Relaxed structures: In0.9375Ga0.0625As0.9375Sb0.0625/In0.625Al0.0625Ga0.3125As0.75Sb0.25 on InAs(001)

Each layer is strained to the substrate's lattice, and an alloy is one quasirandom cell.

Bulk In0.625Al0.0625Ga0.3125As0.75Sb0.25, strained in its (001) plane (1 Al, 12 As, 5 Ga, 10 In and 4 Sb atoms), relaxed in r2SCAN+rVV10:
32
Lattice="8.6069 0 0 0 8.6069 0 0 0 11.954" pbc="T T T"
In 4.255 4.304 0.721
Ga 4.236 8.601 0.707
In 0.078 8.521 0.816
In 0.08 4.384 0.857
As 6.322 8.588 2.064
As 6.412 4.32 2.182
As 2.307 8.594 2.296
As 2.241 4.312 2.417
In 6.332 2.124 3.618
Ga 2.289 2.113 3.687
Al 2.311 6.488 3.68
In 6.314 6.48 3.654
Sb 0.081 2.165 5.116
Sb 0.086 6.443 5.111
As 4.227 2.073 5.225
As 4.212 6.538 5.228
Ga 4.294 8.595 6.618
In 4.248 4.32 6.7
In 8.539 8.606 6.801
In 0.075 4.306 6.897
As 6.275 8.586 8.109
As 6.401 4.32 8.222
Sb 2.262 8.599 8.309
As 2.237 4.325 8.438
In 6.305 2.116 9.657
In 6.397 6.485 9.741
Ga 2.29 2.213 9.751
Ga 2.199 6.41 9.824
Sb 0.076 2.158 11.146
As 0.091 6.444 11.151
As 4.211 2.068 11.262
As 4.204 6.538 11.26

A superlattice of the two layers (2 Al, 41 As, 8 Ga, 38 In and 7 Sb atoms), relaxed in r2SCAN:
96
Lattice="8.6069 0 0 0 8.6069 0 0 0 36.2038" pbc="T T T"
In 4.255 0.008 0.713
In 4.258 4.294 0.687
In 0.015 4.309 0.818
In 0.023 8.602 0.956
As 6.403 4.303 2.239
As 2.179 4.304 2.308
As 6.37 8.604 2.314
As 2.221 8.604 2.392
In 6.386 2.18 3.805
In 6.398 6.422 3.818
In 2.205 2.183 3.857
In 2.196 6.421 3.871
As 8.587 2.152 5.249
As 8.588 6.451 5.295
As 4.311 2.251 5.443
As 4.312 6.351 5.447
In 8.597 0.024 6.784
In 8.597 4.276 6.786
Ga 4.306 4.3 6.855
In 4.306 8.605 6.868
As 2.225 4.278 8.235
As 6.376 4.278 8.243
As 2.119 0.02 8.334
As 6.483 0.02 8.343
In 2.084 6.423 9.772
In 6.525 6.422 9.77
In 2.166 2.178 9.859
In 6.442 2.179 9.859
As 4.308 2.158 11.409
As 8.606 2.189 11.373
As 8.606 6.413 11.371
Sb 4.308 6.451 11.416
In 8.601 0 12.854
In 4.321 0.093 13.023
In 4.318 4.213 13.038
In 8.604 4.298 12.965
As 2.109 0.017 14.435
As 6.512 0.019 14.48
As 2.145 4.284 14.512
As 6.475 4.284 14.547
In 2.132 2.118 16.009
In 2.161 6.485 15.97
In 6.464 6.481 16.027
In 6.494 2.125 16.065
As 4.288 2.035 17.528
As 0.038 6.448 17.529
As 4.286 6.569 17.529
As 0.038 2.16 17.58
In 4.269 4.299 18.915
Ga 4.289 0.003 18.961
In 0.078 4.316 19.09
In 0.059 8.595 19.053
As 6.338 8.604 20.346
As 6.408 4.306 20.41
As 2.316 8.605 20.503
As 2.256 4.303 20.622
Ga 2.303 2.113 21.908
In 6.326 2.139 21.882
Al 2.313 6.489 21.883
In 6.338 6.467 21.886
Sb 0.096 2.17 23.346
Sb 0.106 6.441 23.345
As 4.214 6.536 23.438
As 4.219 2.079 23.471
Ga 4.292 8.589 24.841
In 4.244 4.332 24.933
In 8.546 0.003 25.029
In 0.084 4.306 25.13
As 6.275 8.587 26.332
As 6.403 4.322 26.449
Sb 2.269 8.6 26.543
As 2.239 4.329 26.676
In 6.298 2.116 27.884
Ga 2.294 2.217 27.987
In 6.392 6.488 27.965
Ga 2.203 6.412 28.058
Sb 0.071 2.152 29.369
As 0.087 6.453 29.371
As 4.212 2.075 29.506
As 4.206 6.534 29.501
In 4.258 4.308 30.939
Ga 4.228 8.601 30.898
In 0.063 4.39 31.013
In 0.079 8.518 30.999
As 6.318 8.585 32.242
As 6.432 4.327 32.39
As 2.3 8.589 32.491
As 2.199 4.316 32.591
In 6.357 2.11 33.8
Ga 2.252 2.125 33.865
Al 2.283 6.474 33.872
In 6.322 6.499 33.853
As 4.219 2.142 35.347
Sb 0.078 6.51 35.344
Sb 0.076 2.099 35.351
As 4.199 6.464 35.392
